Relaxed structures: amorphous SiO2/HfO2 with an oxide layer of 50% Ba and 50% Sm

Each slab has the added oxide between SiO2 below and HfO2 above. Learned potentials melted, quenched and relaxed it. DFT then relaxed only its middle, for up to 12 steps.

A slab (Ba4Hf24O106Si24Sm4), relaxed in r2SCAN:
162
Lattice="10.5 0 0 0 10.5 0 0 0 30" pbc="T T F"
O 8.34 2.939 5.402
O 9.342 5.638 5.641
O 2.795 9.296 5.832
O 4.373 0.968 5.989
O 0.444 3.66 6
O 0.24 7.899 5.965
Si 9.357 4.074 6.087
O 2.63 5.498 6.106
O 7.881 7.636 6.362
O 5.598 9.187 6.412
O 5.832 3.13 6.53
Si 9.432 7.019 6.508
Si 4.148 9.952 6.537
O 2.979 3.093 6.606
Si 1.805 4.212 6.731
O 5.072 6.774 6.699
Si 1.552 8.604 6.704
Si 4.413 2.364 6.838
Si 7.42 2.819 6.81
Si 6.339 7.835 6.976
Si 3.541 6.37 7.154
O 8.438 3.956 7.486
O 2.469 7.542 7.569
O 0.802 9.751 7.568
O 7.462 1.465 7.743
O 9.897 6.681 8.049
O 3.784 10.035 8.13
O 1.189 4.68 8.188
O 4.423 2.023 8.426
O 3.766 5.393 8.429
O 6.7 7.83 8.553
Si 0.62 0.262 8.807
O 9.77 1.144 8.794
O 1.883 1.278 8.808
Si 3.447 0.871 8.991
Si 0.252 5.694 9.049
Si 8.202 1.289 9.197
O 6.391 4.346 9.331
Si 4.946 5.059 9.547
O 8.246 2.766 9.905
O 9.787 4.666 9.873
Si 6.739 7.149 9.978
Si 8.018 4.443 10.136
O 7.929 6.117 10.091
O 0.895 6.838 10.079
O 0.654 9.675 10.123
O 7.519 0.41 10.347
O 5.277 6.494 10.263
O 3.649 0.643 10.537
O 4.111 4.226 10.651
Si 0.826 8.23 10.979
O 6.942 8.377 10.965
Ba 0.221 2.549 11.141
O 7.925 4.315 11.829
O 2.303 8.27 11.783
Si 7.568 0.922 11.954
O 10.113 8.111 12.079
Si 4.096 4.53 12.22
O 9.037 1.204 12.405
O 6.532 2.164 12.388
Si 6.515 8.647 12.457
O 3.402 5.954 12.58
O 3.257 3.236 12.716
O 4.942 8.213 12.697
O 6.658 10.239 12.697
Ba 4.125 0.603 12.813
Si 3.388 7.571 12.791
Si 6.962 3.66 12.944
O 5.544 4.557 12.963
O 0.689 3.716 13.271
O 7.579 7.924 13.422
Si 9.281 8.156 13.545
Si 2.038 3.012 13.8
O 1.889 1.417 13.881
O 3.03 7.869 14.317
O 9.618 9.483 14.329
O 9.547 6.86 14.441
O 7.423 3.732 14.495
Sm 0.323 5.24 14.905
O 2.479 3.837 15.079
Sm 0.473 0.414 15.355
Ba 6.058 6.21 15.364
O 1.76 6.179 16.339
Hf 2.796 7.812 16.351
O 1.488 9.227 16.492
O 9.337 1.304 16.601
Sm 7.603 2.58 16.575
O 4.841 8.141 16.672
O 10.222 4.392 16.831
O 5.925 1.22 16.949
O 1.37 1.8 17.12
Sm 2.333 3.994 17.215
O 4.542 5.077 17.204
Ba 10.111 8.205 17.98
Hf 10.411 1.635 18.43
O 3.084 7.397 18.448
O 8.433 6.215 18.491
O 6.327 3.26 18.589
Hf 4.91 8.44 18.636
Hf 5.213 1.258 18.72
O 8.842 3.008 18.651
Hf 9.899 4.834 18.742
O 3.786 10.228 18.69
O 3.764 2.915 18.798
O 9.4 10.395 18.857
O 6.426 9.695 19.015
Hf 5.025 4.741 19.075
O 0.944 3.487 19.205
O 0.812 6.119 19.229
O 5.824 6.743 19.275
O 1.325 1.135 19.964
Hf 2.296 6.923 20.229
O 1.24 8.612 20.235
Hf 7.979 10.25 20.222
O 6.535 1.345 20.276
Hf 2.462 2.846 20.345
Hf 7.611 3.053 20.313
Hf 7.581 6.453 20.293
Hf 2.556 10.098 20.317
O 3.409 4.912 20.492
O 6.425 4.737 20.651
O 8.993 4.85 20.71
O 8.521 8.292 20.653
O 3.864 8.396 20.743
O 3.764 1.329 20.84
O 9.004 1.5 20.84
O 2.551 3.126 22.419
O 7.803 3.126 22.409
O 2.553 6.625 22.42
O 7.804 6.625 22.409
O 2.551 10.127 22.419
O 7.802 10.127 22.409
O 5.077 3.121 22.614
O 10.33 3.123 22.609
O 5.078 6.62 22.612
O 10.331 6.623 22.607
O 5.077 10.121 22.614
O 10.329 10.121 22.61
Hf 3.964 1.372 22.906
Hf 9.216 1.372 22.894
Hf 3.964 4.871 22.905
Hf 9.216 4.872 22.893
Hf 3.966 8.371 22.904
Hf 9.217 8.371 22.893
Hf 1.299 3.121 24.002
Hf 6.553 3.12 23.996
Hf 1.299 6.621 24.001
Hf 6.553 6.62 23.995
Hf 1.299 10.12 24.002
Hf 6.553 10.12 23.996
O 0.153 1.371 24.422
O 2.594 1.375 24.378
O 5.407 1.37 24.427
O 7.846 1.374 24.366
O 0.152 4.872 24.423
O 2.594 4.872 24.377
O 5.406 4.871 24.427
O 7.846 4.873 24.364
O 0.152 8.37 24.424
O 2.594 8.374 24.375
O 5.406 8.37 24.427
O 7.845 8.373 24.363

A slab (Ba4Hf24O106Si24Sm4), relaxed in r2SCAN:
162
Lattice="10.5 0 0 0 10.5 0 0 0 29" pbc="T T F"
O 6.88 1.986 5.038
O 9.453 3.037 5.028
O 0.9 5.006 5.132
O 8.8 5.603 5.253
O 7.811 8.13 5.274
O 8.746 0.333 5.411
O 3.539 5.602 5.43
O 6.226 5.941 5.532
Si 8.409 1.913 5.614
Si 9.922 4.499 5.648
O 1.839 7.519 5.642
O 4.389 0.881 5.691
O 4.967 3.49 5.737
Si 2.026 5.938 5.895
Si 7.684 6.596 5.875
O 2.057 10.131 5.943
Si 5.539 1.998 5.961
Si 4.941 5.082 6.048
O 10.185 8.838 5.961
Si 8.664 9.329 6.022
Si 1.22 8.806 6.385
Si 3.386 0.126 6.732
O 8.416 2.32 7.185
O 10.035 4.465 7.277
O 3.985 9.291 7.418
O 5.978 1.661 7.507
O 1.813 5.718 7.496
O 7.998 6.759 7.489
O 8.048 9.364 7.542
O 4.933 5.23 7.652
O 3.024 1.074 7.976
O 1.264 8.725 8.007
O 1.68 3.224 8.074
Si 0.859 4.606 8.191
O 5.887 7.891 8.201
Si 7.259 2.281 8.301
Si 7.469 8.053 8.341
Si 4.512 8.521 8.719
Si 2.807 2.343 8.89
O 6.767 3.712 8.907
O 4.178 3.148 8.985
Si 5.241 4.331 8.957
O 7.38 1.086 9.44
Si 0.937 9.124 9.525
O 0.393 5.187 9.617
O 3.789 7.406 9.597
O 5.156 9.81 9.572
O 10.395 10.362 9.663
O 7.597 8.777 9.927
O 2.327 9.598 10.241
Si 6.54 10.387 10.196
O 4.968 5.135 10.328
O 8.602 6.515 10.294
O 0.418 7.794 10.344
O 2.584 1.791 10.4
Si 10.229 6.302 10.606
O 10.132 2.4 10.828
Si 4.532 6.637 10.852
Si 10.185 0.827 11.008
O 6.037 7.204 11.168
Si 7.615 7.538 11.153
Si 2.502 0.398 11.268
O 6.331 0.16 11.703
O 9.039 0.16 11.919
O 1.025 0.469 11.944
O 0.051 5.841 12.096
O 3.604 6.614 12.123
O 3.498 0.029 12.429
O 8.194 7.768 12.572
Sm 0.266 3.546 12.739
Ba 1.562 8.081 12.982
Ba 4.832 4.614 13.47
Si 9.125 0.42 13.556
O 2.365 3.598 13.566
Sm 5.359 0.292 13.719
O 9.76 1.869 13.83
O 7.621 0.146 14.114
O 9.97 9.686 14.277
O 5.075 2.375 14.716
Sm 7.943 8.511 14.687
O 5.655 8.757 14.704
Si 1.976 3.971 15.112
O 0.396 4.273 15.091
O 2.965 5.179 15.632
O 5.923 5.436 15.616
O 4.299 0.151 16.188
O 2.37 2.741 16.172
Ba 0.399 0.897 16.421
O 8.523 1.521 16.545
Hf 4.362 2.124 16.475
Hf 5.22 8.908 16.643
Ba 8.52 4.193 16.833
O 3.567 7.713 16.789
O 7.34 8.802 16.768
Hf 4.526 5.743 16.886
O 5.993 2.162 17.654
O 4.293 3.886 17.79
Hf 7.562 0.892 18.025
O 0.087 3.085 18.118
O 5.82 6.991 18.051
O 0.91 6.28 18.209
O 8.688 6.554 18.168
O 1.149 9.46 18.159
Sm 1.977 4.246 18.371
O 5.885 9.937 18.358
Hf 2.22 7.799 18.501
Hf 7.676 8.124 18.704
O 8.851 9.995 18.672
O 3.429 6.02 18.883
O 8.018 2.434 19.201
O 3.923 1.511 19.392
Hf 5.533 2.81 19.565
O 3.796 8.479 19.655
Hf 10.033 6.281 19.808
Hf 10.462 9.693 19.839
Hf 5.014 6.607 19.929
Hf 9.834 2.976 19.953
Hf 4.719 10.262 19.951
O 8.911 4.718 20.113
O 5.842 4.715 20.19
O 9.117 8.074 20.181
O 0.495 1.103 20.279
O 0.993 4.518 20.344
O 1.161 8.007 20.325
O 6.267 1.063 20.383
O 6.361 8.092 20.363
O 5.057 2.87 22.001
O 10.307 2.866 21.992
O 5.057 6.371 22
O 10.305 6.369 21.993
O 5.059 9.873 22
O 10.308 9.87 21.997
O 2.337 2.872 22.188
O 7.586 2.873 22.194
O 2.337 6.37 22.192
O 7.587 6.374 22.2
O 2.338 9.869 22.191
O 7.588 9.875 22.195
Hf 1.223 1.12 22.474
Hf 6.472 1.123 22.484
Hf 1.224 4.619 22.474
Hf 6.475 4.623 22.485
Hf 1.225 8.12 22.476
Hf 6.475 8.124 22.483
Hf 3.808 2.87 23.583
Hf 9.062 2.87 23.581
Hf 3.811 6.369 23.584
Hf 9.065 6.37 23.584
Hf 3.81 9.87 23.583
Hf 9.062 9.872 23.583
O 10.36 4.618 23.949
O 2.665 1.123 23.999
O 5.108 1.12 23.96
O 7.917 1.124 24.008
O 10.36 1.121 23.953
O 2.665 4.62 24.005
O 5.109 4.622 23.959
O 7.919 4.621 24.01
O 2.666 8.121 24.006
O 5.109 8.12 23.956
O 7.918 8.127 24.01
O 10.361 8.116 23.952

A slab (Ba4Hf24O106Si24Sm4), relaxed in r2SCAN:
162
Lattice="10.5 0 0 0 10.5 0 0 0 30" pbc="T T F"
O 8.882 0.385 5.213
O 0.942 1.291 5.306
O 3.593 0.827 5.44
O 0.524 9.231 5.435
O 6.196 0.616 5.525
O 0.556 6.672 5.667
Si 10.387 0.167 5.793
O 2.601 3.229 5.948
Si 2.325 1.642 6.049
O 7.774 2.646 6.006
Si 7.65 1.052 6.058
O 9.667 4.363 6.164
O 2.803 8.039 6.172
Si 1.197 8.036 6.288
Si 4.857 0.524 6.423
O 7.023 5.058 6.428
O 5.389 7.23 6.355
Si 0.125 5.529 6.733
Si 8.195 3.984 6.785
O 4.294 5.002 6.76
Si 5.708 5.776 7.016
Si 4.173 8.086 7.032
O 4.696 9.592 7.125
Si 2.924 4.26 7.163
O 10.269 0.291 7.403
O 1.544 5.079 7.393
O 7.701 0.554 7.61
O 2.305 1.253 7.652
O 4.858 1.587 7.681
O 9.619 6.216 7.827
O 0.794 8.129 7.885
O 8.791 8.791 8.307
Si 8.999 10.402 8.313
O 8.339 3.732 8.381
O 3.883 7.493 8.526
Si 3.509 1.893 8.559
O 3.242 3.494 8.568
O 5.988 5.991 8.604
Si 9.894 7.629 8.564
Si 4.887 6.735 9.564
O 8.946 0.471 9.826
Si 8.977 3.765 9.841
O 0.072 3.601 9.869
O 3.811 1.224 9.988
O 10.135 7.402 10.145
O 4.058 5.572 10.31
O 8.596 5.243 10.43
O 5.628 7.712 10.629
O 8.291 2.693 10.792
O 6.29 1.563 10.941
Si 7.875 0.978 11.023
O 1.367 1.573 10.969
Si 0.82 3.007 11.205
Si 9.323 6.487 11.229
Si 4.727 1.655 11.284
O 7.224 9.848 11.268
O 4.416 3.279 11.502
O 1.91 4.225 11.49
Si 3.47 4.632 11.527
Si 6.778 8.382 11.64
O 7.979 7.292 11.671
Ba 2.161 10.02 11.842
Ba 6.544 4.765 12.052
O 4.363 0.749 12.533
O 10.134 5.961 12.454
O 8.587 1.002 12.573
O 10.4 3.101 12.581
O 3.64 5.498 12.841
O 6.207 8.298 13.166
Si 9.148 2.358 13.334
O 1.275 8.028 13.308
O 7.831 3.295 13.522
Sm 1.471 5.724 13.677
O 1.851 1.398 14.249
Ba 6.179 0.532 14.341
O 5.827 5.281 14.749
Si 0.844 8.447 14.778
O 9.635 2.164 14.886
Hf 6.002 7.326 14.897
O 9.886 9.079 15.036
O 4.188 7.754 15.127
O 2.664 4.022 15.192
Si 2.451 0.523 15.428
O 10.492 4.735 15.369
O 1.977 9.47 15.377
Sm 8.007 4.395 15.517
O 7.956 6.664 15.538
Hf 0.967 2.892 15.609
O 1.033 7.121 15.741
O 4.004 0.546 15.881
Hf 4.48 4.237 16.046
O 6.788 8.933 16.146
O 6.279 3.151 16.317
Hf 8.77 8.231 16.418
O 1.771 1.282 16.748
Sm 3.05 7.86 16.946
O 4.373 5.806 17.188
Hf 0.227 5.423 17.333
O 0.843 3.531 17.512
O 4.077 3.032 17.711
O 8.809 4.576 17.677
O 8.503 9.537 17.944
Hf 3.477 1.14 17.97
O 9.582 7.227 18.006
O 2.682 9.713 18.145
O 1.86 6.326 18.162
O 5.47 0.687 18.281
O 5.303 8.017 18.333
Hf 6.5 9.528 18.304
Sm 6.264 2.831 18.56
O 6.396 5.024 19.037
Hf 4.877 6.218 19.123
Hf 8.482 5.048 19.622
O 0.07 5.086 19.701
Hf 9.29 8.641 19.731
O 0.089 10.242 19.68
O 2.968 1.062 19.952
Ba 0.189 2.302 19.992
O 3.471 5.005 19.984
O 3.292 7.867 20.049
Hf 1.953 9.562 19.977
O 7.91 3.123 20.126
Hf 1.71 6.217 20.135
O 7.39 9.654 20.116
O 7.869 6.837 20.23
O 0.673 7.915 20.311
O 5.275 2.903 21.101
O 5.267 6.47 21.239
O 5.132 9.978 21.356
Hf 4.176 1.241 21.832
O 8.665 1.221 21.831
O 8.632 4.823 21.791
O 8.8 8.447 21.791
O 2.839 2.991 21.937
Hf 4.221 4.617 21.897
Hf 4.274 8.226 21.926
O 2.724 9.876 21.885
O 2.772 6.363 21.968
Hf 7.167 2.974 22.168
Hf 7.166 6.477 22.168
Hf 7.167 9.975 22.171
O 6.277 1.224 22.793
O 0.252 2.965 22.824
O 6.278 4.725 22.786
O 0.251 6.47 22.827
O 6.276 8.225 22.795
O 0.251 9.969 22.836
Hf 9.689 1.222 23.541
Hf 9.69 4.723 23.528
Hf 9.689 8.223 23.536
O 3.329 1.221 23.714
O 3.331 4.724 23.712
O 3.333 8.223 23.724
Hf 2.002 2.97 23.761
Hf 2.003 6.471 23.763
Hf 2.004 9.968 23.766
O 8.475 2.972 23.887
O 8.473 6.467 23.883
O 8.472 9.969 23.893
O 0.963 1.223 24.61
O 0.964 4.718 24.6
O 0.962 8.217 24.608

A slab (Ba4Hf24O106Si24Sm4), relaxed in r2SCAN:
162
Lattice="10.5 0 0 0 10.5 0 0 0 30" pbc="T T F"
O 8.595 2.858 5.445
O 0.786 3.398 5.621
O 10.207 0.818 5.709
O 5.875 2.416 5.766
O 2.65 5.409 5.783
O 3.262 2.797 5.919
Si 10.053 2.413 6.047
O 3.583 8.041 5.993
O 1.741 9.798 5.985
O 4.184 0.282 6.205
Si 7.246 3.088 6.346
Si 2.167 3.931 6.324
Si 4.482 1.883 6.45
O 9.866 8.601 6.403
Si 0.245 10.005 6.519
O 7.181 4.684 6.628
O 5.073 6.066 6.557
Si 3.532 6.531 6.597
O 7.477 7.368 6.595
Si 3.209 9.513 6.58
Si 6.567 6.095 7.131
Si 8.673 8.107 7.427
O 10.048 2.59 7.657
O 7.49 2.323 7.755
O 4.572 2.184 8.039
O 2.063 4.099 7.958
O 2.935 6.519 8.117
O 0.291 10.341 8.109
O 3.147 9.309 8.183
O 8.343 9.506 8.222
Si 8.811 2.454 8.677
O 8.938 7.068 8.696
O 6.499 6.269 8.752
Si 2.335 5.307 9.029
Si 9.527 10.202 9.119
Si 4.08 1.542 9.459
O 8.711 3.815 9.489
O 2.554 0.9 9.558
O 8.985 1.192 9.715
Si 3.235 9.877 9.671
O 4.752 0.069 9.829
O 1.013 5.758 9.758
Si 7.668 6.847 9.773
O 6.062 4.003 9.924
O 3.52 4.895 10.056
O 9.952 9.435 10.431
Si 7.537 4.12 10.559
O 7.269 8.204 10.56
O 4.222 2.5 10.74
Si 4.679 4.066 10.781
O 7.76 5.68 10.945
O 2.823 8.929 10.874
Si 0.706 5.864 11.369
O 10.011 6.996 11.435
O 7.336 0.261 11.497
Si 8.415 1.44 11.628
O 7.696 2.891 11.607
Si 10.031 8.558 11.811
O 0.329 4.455 11.931
Si 7.242 9.162 11.93
O 2.015 6.627 12.016
O 5.062 4.542 12.265
Si 2.335 8.188 12.334
O 9.708 1.343 12.452
O 0.873 8.918 12.592
O 8.69 8.847 12.669
O 6.057 8.907 12.908
Ba 4.078 0.505 13.05
Sm 0.832 2.797 13.412
O 3.323 8.49 13.498
O 3.034 3.401 13.559
Si 4.584 3.813 13.736
O 5.546 2.548 13.986
Ba 6.697 6.483 13.96
O 1.78 0.98 14.389
O 4.66 5.003 14.834
O 0.459 4.114 15.05
O 8.454 6.438 15.581
O 4.022 0.604 15.664
Si 2.412 0.955 15.891
Sm 2.531 4.619 15.885
Sm 6.167 1.441 16.064
Ba 3.892 8.425 16.13
Ba 9.692 8.684 16.176
Sm 9.248 4.593 16.428
O 2.2 2.441 16.592
O 1.987 6.623 16.58
O 7.177 10.053 16.562
O 7.498 3.142 16.664
O 1.801 10.158 16.689
O 0.446 4.671 18.245
O 5.729 1.407 18.304
O 3.002 4.652 18.268
O 5.744 8.157 18.416
O 8.302 8.178 18.39
O 0.487 8.261 18.441
O 5.832 4.845 18.518
O 8.33 4.909 18.489
O 3.021 8.311 18.479
O 0.511 1.246 18.569
O 3.05 1.17 18.592
O 8.214 1.252 18.554
Hf 1.865 6.534 18.615
Hf 7.151 9.96 18.634
Hf 1.887 2.874 18.759
Hf 7.165 3.072 18.755
Hf 1.844 10.023 18.843
Hf 7.086 6.534 18.937
Hf 4.502 1.238 19.993
Hf 9.648 1.244 20.015
Hf 4.43 4.722 19.957
Hf 9.786 4.779 20.001
Hf 9.705 8.237 20.017
Hf 4.439 8.264 20.006
O 3.353 6.458 20.077
O 3.341 3.008 20.209
O 8.621 3.075 20.197
O 8.589 9.939 20.164
O 8.564 6.527 20.342
O 3.34 9.976 20.322
O 5.872 10.034 20.326
O 5.869 2.986 20.421
O 0.644 3.084 20.427
O 0.63 6.453 20.362
O 5.849 6.548 20.501
O 0.59 9.963 20.475
O 4.734 1.255 22.119
O 9.985 1.261 22.113
O 4.73 4.759 22.117
O 9.979 4.761 22.114
O 4.733 8.259 22.12
O 9.982 8.252 22.116
O 2.01 1.254 22.315
O 7.262 1.255 22.306
O 2.008 4.755 22.319
O 7.257 4.755 22.307
O 2.01 8.249 22.318
O 7.259 8.256 22.308
Hf 0.895 3.005 22.601
Hf 6.144 3.005 22.598
Hf 0.893 6.502 22.607
Hf 6.143 6.505 22.596
Hf 0.897 10.002 22.6
Hf 6.143 10.006 22.601
Hf 3.481 1.253 23.704
Hf 8.731 1.255 23.696
Hf 3.482 4.753 23.705
Hf 8.728 4.754 23.698
Hf 3.481 8.252 23.707
Hf 8.729 8.254 23.699
O 2.333 3.003 24.131
O 4.774 3.004 24.07
O 7.581 3.005 24.124
O 10.022 3.007 24.069
O 2.334 6.502 24.137
O 4.777 6.505 24.073
O 7.582 6.505 24.122
O 10.023 6.504 24.078
O 2.332 10.001 24.13
O 4.775 10.007 24.076
O 7.582 10.005 24.125
O 10.023 10.008 24.067

A slab (Ba4Hf24O106Si24Sm4), relaxed in r2SCAN:
162
Lattice="10.5 0 0 0 10.5 0 0 0 29" pbc="T T F"
O 2.804 2.815 5.043
O 8.186 3.61 5.025
O 5.684 2.677 5.191
O 4.209 0.537 5.254
O 9.304 6.249 5.281
O 7.726 0.898 5.409
O 0.268 4.088 5.364
O 0.856 7.983 5.466
Si 4.201 2.12 5.616
Si 7.235 2.443 5.699
Si 9.264 4.665 5.698
O 8.827 8.846 5.708
O 6.186 9.282 5.687
O 3.549 8.567 5.774
Si 1.425 3.113 5.935
Si 9.853 7.605 6.017
Si 4.667 9.713 6.075
Si 7.643 9.903 6.1
O 0.707 1.694 6.329
Si 2.077 8.446 6.45
O 1.689 9.894 7.054
O 4.124 2.274 7.222
O 7.365 2.613 7.322
O 1.978 3.761 7.32
O 8.797 4.752 7.253
Si 0.971 0.713 7.612
O 10.065 7.369 7.644
O 2.145 7.383 7.682
O 4.688 10.034 7.664
O 7.71 10.076 7.711
Si 2.926 2.761 8.189
Si 7.881 3.848 8.239
O 10.11 0.345 8.375
O 6.679 4.977 8.512
O 1.993 1.491 8.619
Si 0.854 7.152 8.647
O 5.324 7.513 8.995
Si 4.829 9.121 9.049
Si 8.691 10.284 8.997
O 3.505 3.544 9.447
O 0.736 5.727 9.353
O 8.757 3.54 9.543
Si 6.13 6.122 9.552
O 3.393 9.218 9.814
O 7.947 0.909 9.904
O 1.021 8.224 9.872
O 8.798 8.944 9.926
O 5.791 2.375 10.048
O 5.774 10.047 9.954
O 7.365 6.721 10.389
Si 6.44 0.925 10.513
Si 4.734 3.547 10.517
O 5.26 5.122 10.545
Si 2.087 9.072 10.733
O 10.212 1.823 10.948
Si 0.412 5.784 10.939
Si 9.413 3.219 10.991
Si 8.418 7.796 11.062
O 9.751 6.815 11.294
O 1.455 10.443 11.272
O 0.133 4.269 11.385
O 1.842 6.02 11.711
O 4.117 3.15 11.933
O 6.335 0.779 12.098
Si 0.48 0.993 12.129
O 8.366 3.401 12.172
O 2.614 8.415 12.161
O 7.903 8.217 12.487
O 1.524 1.959 12.897
Si 2.583 6.956 12.862
Ba 3.845 0.591 13.022
Sm 2.392 3.967 12.973
O 9.893 0.385 13.125
O 3.918 6.246 13.331
Sm 7.831 1.669 13.482
Ba 7.154 5.524 13.583
O 6.298 3.133 14.069
O 1.612 6.732 14.149
O 9.517 6.224 14.712
Ba 8.928 8.971 14.802
O 3.338 3.761 14.905
O 2.502 0.236 15.147
Si 0.438 6.5 15.346
O 5.218 0.98 15.644
O 8.385 1.148 15.599
Hf 5.114 3.117 15.615
Sm 3.617 6.083 15.801
O 5.628 5.096 15.887
O 4.387 8.252 15.861
O 0.559 7.955 16.084
O 1.188 5.365 16.273
Ba 0.55 1.396 16.417
Hf 3.788 10.008 16.362
O 7.23 9.424 16.648
Hf 6.964 0.868 16.942
O 6.665 2.962 17.079
O 4.251 3.448 17.676
O 9.978 9.944 17.783
O 4.58 6.285 17.916
O 7.237 6.298 17.926
O 2.49 9.488 17.936
O 10.21 3.322 17.953
Sm 6.014 8.161 17.976
O 5.042 10.35 18.024
Hf 6.046 4.665 18.054
O 9.926 6.622 18.132
Hf 0.721 8.39 18.074
Hf 0.72 5.047 18.336
O 1.964 6.837 18.538
O 7.885 1.18 18.783
O 2.482 1.384 19.035
O 7.586 4.395 19.447
Hf 3.584 2.945 19.482
Hf 8.976 2.895 19.475
O 2.301 4.55 19.495
Hf 8.505 6.386 19.491
O 7.75 8.356 19.541
Hf 8.973 10.037 19.525
Hf 3.691 10.32 19.518
Hf 3.552 6.345 19.594
O 4.481 8.269 19.901
O 4.92 4.763 19.972
O 10.044 4.846 20.032
O 10.419 8.529 19.989
O 10.061 1.27 20.097
O 4.853 1.394 20.09
O 3.681 3.055 21.661
O 8.932 3.063 21.664
O 3.686 6.561 21.66
O 8.934 6.56 21.666
O 3.684 10.066 21.665
O 8.935 10.06 21.665
O 0.959 3.061 21.861
O 6.21 3.058 21.858
O 0.962 6.559 21.854
O 6.212 6.561 21.862
O 0.961 10.06 21.863
O 6.214 10.061 21.856
Hf 5.095 1.309 22.148
Hf 10.347 1.31 22.149
Hf 5.099 4.809 22.144
Hf 10.346 4.81 22.149
Hf 5.1 8.311 22.146
Hf 10.348 8.309 22.149
Hf 2.433 3.059 23.248
Hf 7.68 3.059 23.248
Hf 2.434 6.558 23.244
Hf 2.434 10.06 23.25
Hf 7.683 10.06 23.248
Hf 7.684 6.559 23.252
O 3.726 1.311 23.624
O 8.975 1.312 23.619
O 3.728 4.809 23.614
O 8.977 4.811 23.624
O 3.728 8.312 23.616
O 8.978 8.31 23.622
O 1.285 1.31 23.676
O 6.534 1.309 23.675
O 1.287 4.812 23.674
O 6.535 4.809 23.673
O 1.287 8.307 23.675
O 6.536 8.313 23.676

A slab (Ba4Hf24O106Si24Sm4), relaxed in r2SCAN:
162
Lattice="10.5 0 0 0 10.5 0 0 0 29" pbc="T T F"
O 7.322 1.73 5.044
O 6.641 9.567 5.124
O 9.236 10.458 5.152
O 7.495 7.1 5.31
O 0.609 8.67 5.269
O 7.77 4.581 5.362
O 1.306 0.767 5.512
Si 7.697 0.242 5.596
O 10.034 6.24 5.575
O 4.83 7.526 5.711
O 2.22 6.694 5.769
Si 0.179 10.134 5.807
Si 6.352 8.117 5.856
O 3.028 2.708 5.983
Si 7.357 3.101 5.95
Si 8.454 5.959 5.952
O 4.219 4.967 6.072
Si 0.727 7.261 6.069
Si 3.73 6.478 6.336
O 5.844 3.1 6.568
Si 1.938 1.7 6.684
Si 4.263 3.494 6.739
O 8.655 2.882 6.879
O 7.672 0.173 7.23
O 6.643 8.289 7.438
O 0.143 10.117 7.437
O 0.671 2.4 7.485
O 8.443 6.073 7.585
O 0.541 7.594 7.67
O 2.887 0.908 7.771
O 3.634 6.554 7.933
Si 9.725 2.888 8.066
Si 7.491 9.409 8.239
O 3.903 3.24 8.331
Si 0.024 8.908 8.518
O 10.012 4.357 8.701
O 8.887 8.704 8.697
Si 3.429 1.834 8.991
Si 9.018 5.601 9.039
O 9.5 1.755 9.293
Si 3.679 6.385 9.538
O 6.744 10.079 9.475
O 4.498 0.93 9.73
O 2.292 2.421 9.943
O 7.689 5.267 9.923
O 4.948 5.427 9.94
O 0.441 9.744 9.861
O 10.061 6.387 10.041
O 2.248 5.849 10.072
O 3.982 7.791 10.309
Si 10.037 0.591 10.395
Si 5.826 0.413 10.521
Si 6.338 5.602 10.801
Si 0.854 5.768 10.943
O 0.69 4.131 11.245
O 6.396 7.209 11.208
Si 1.538 2.729 11.32
O 8.894 0.079 11.356
O 0.527 1.438 11.423
O 6.309 1.674 11.353
Si 5.059 8.149 11.474
O 5.379 9.71 11.511
O 6.3 4.645 12.072
O 0.816 6.602 12.288
O 2.574 2.587 12.532
Ba 8.472 2.676 12.451
Sm 4.872 2.984 12.716
Ba 9.042 8.399 12.741
O 4.521 7.861 12.972
Sm 1.588 0.861 13.959
O 10.406 2.383 13.965
O 3.646 10.211 13.996
O 6.274 2.505 14.245
Si 4.717 9.031 14.194
Ba 2.247 6.349 14.411
O 0.15 9.603 14.357
O 6.249 9.566 14.397
O 4.017 4.167 14.588
O 8.058 7.221 15.291
O 9.317 4.83 15.395
O 4.344 8.01 15.444
Sm 6.532 0.934 15.703
O 1.616 3.889 15.653
Si 3.166 3.52 15.832
O 0.144 7.257 15.785
Hf 10.144 2.906 15.864
Ba 6.388 4.656 15.915
Si 9.324 6.339 15.93
O 3.378 1.889 16.05
O 8.365 2.037 16.049
O 0.8 0.984 16.103
Hf 0.272 9.335 16.307
O 2.278 9.225 16.626
Hf 7.393 8.118 17.065
O 3.817 4.221 17.167
O 8.944 9.481 17.346
O 6.034 9.59 17.269
Hf 4.077 8.502 17.38
Hf 2.342 0.751 17.515
O 8.733 6.392 17.473
O 5.779 6.922 17.587
O 10.365 3.276 17.908
O 6.053 3.278 18.152
O 3.89 10.301 18.332
O 0.691 10.354 18.338
O 0.558 6.987 18.608
O 3.378 7.209 18.72
O 2.465 2.211 18.912
Hf 4.073 3.515 19.008
O 7.568 7.964 19.159
O 7.814 1.245 19.432
Hf 9.244 6.68 19.44
Hf 9.549 10.409 19.352
Sm 5.88 10.402 19.489
Hf 0.778 3.271 19.57
O 2.41 4.633 19.609
Hf 5.977 6.696 19.615
O 7.628 5.225 19.72
Hf 7.058 3.14 19.799
Hf 1.936 6.513 19.812
O 5.168 1.982 20.13
O 10.314 1.593 20.228
O 5.01 4.954 20.155
O 10.369 5.094 20.237
O 5.131 8.423 20.218
O 9.833 8.606 20.226
O 1.103 3.314 21.832
O 6.352 3.319 21.826
O 1.105 6.82 21.831
O 6.353 6.816 21.824
O 1.105 10.316 21.836
O 6.354 10.317 21.826
O 3.823 3.317 22.017
O 9.077 3.318 22.025
O 3.827 6.818 22.025
O 9.076 6.82 22.02
O 3.826 10.32 22.018
O 9.079 10.317 22.026
Hf 4.942 1.569 22.305
Hf 10.194 1.568 22.317
Hf 4.94 5.067 22.307
Hf 10.19 5.071 22.311
Hf 4.943 8.569 22.305
Hf 10.195 8.568 22.316
Hf 2.356 3.316 23.415
Hf 7.604 3.317 23.412
Hf 2.356 6.817 23.416
Hf 7.603 6.817 23.41
Hf 2.361 10.317 23.417
Hf 7.606 10.316 23.412
O 1.062 1.569 23.793
O 3.506 1.568 23.834
O 6.31 1.57 23.779
O 8.751 1.567 23.838
O 1.059 5.072 23.784
O 3.501 5.064 23.836
O 6.306 5.068 23.782
O 8.749 5.07 23.835
O 1.064 8.566 23.791
O 3.507 8.571 23.835
O 6.311 8.569 23.78
O 8.752 8.565 23.838
